Relaxed point defects in CdPbTeO6 (P-31c)

Each is one defect in a periodic cell, named by the atoms that it adds and removes. Nearby atoms may have rearranged, and its site needn't be the most stable one. Unless it was free, the lattice is the bulk crystal's, which may come from another functional.

One O vacancy (Cd8O47Pb8Te8), relaxed in r2SCAN:
71
Lattice="10.8559 0 0 -5.428 9.4015 0 16.2839 0 9.4577" pbc="T T T"
Cd 8.137 4.646 0.011
Cd 2.73 4.676 0.028
O -0.67 7.646 1.129
O 10.116 4.826 1.238
O 6.979 6.191 1.224
O 4.583 7.623 1.25
O 7.443 0.146 1.275
O 9.81 1.572 1.314
O 1.938 2.791 1.342
O 7.35 2.879 1.269
O 1.641 6.23 1.314
O 4.336 1.633 1.411
O 4.639 4.837 1.351
Pb 8.073 8.063 1.839
Te 10.81 6.298 2.323
Pb 2.714 7.792 2.345
Te 8.186 1.536 2.398
Pb 10.883 3.142 2.357
Pb 5.537 3.186 2.391
Te 5.467 6.291 2.387
Te 13.71 1.698 2.656
O 9.163 6.469 3.249
O 11.977 1.532 3.448
O 11.714 7.614 3.446
O 6.308 7.656 3.384
O 8.897 0.116 3.485
O 6.573 1.617 3.47
O 9.022 2.924 3.458
O 6.208 4.873 3.513
O 11.541 4.867 3.474
O 3.856 6.362 3.491
O 14.369 0.231 3.592
O 14.482 3.1 3.602
Cd 8.213 4.864 4.623
Cd 5.408 9.272 4.712
Cd 10.883 9.344 4.725
Cd 13.524 4.849 4.771
O 9.991 1.75 6.012
O 15.449 1.753 6.011
O 12.415 3.108 5.958
O 17.863 3.1 6.035
O 10.053 4.565 6.023
O 7.234 6.451 6.012
O 9.719 7.748 6.009
O 7.331 9.232 5.977
O 12.796 9.25 6.045
O 15.481 4.557 6.075
O 12.667 6.514 6.069
O 15.14 7.783 6.097
Pb 13.538 1.577 6.999
Pb 18.974 1.585 7.095
Te 10.823 3.133 7.076
Te 16.266 3.121 7.122
Te 8.094 7.817 7.056
Pb 16.245 6.246 7.185
Pb 10.815 6.265 7.169
Te 13.535 7.857 7.165
O 8.803 9.259 8.135
O 17.108 1.75 8.226
O 22.562 1.784 8.159
O 14.651 3.026 8.193
O 20.105 3.064 8.212
O 11.588 4.526 8.186
O 17.022 4.516 8.243
O 19.796 6.487 8.203
O 17.378 7.778 8.186
O 14.35 6.479 8.25
O 11.918 7.821 8.251
O 14.246 9.276 8.292
Cd 21.498 9.397 9.348
Cd 21.795 0.048 9.443
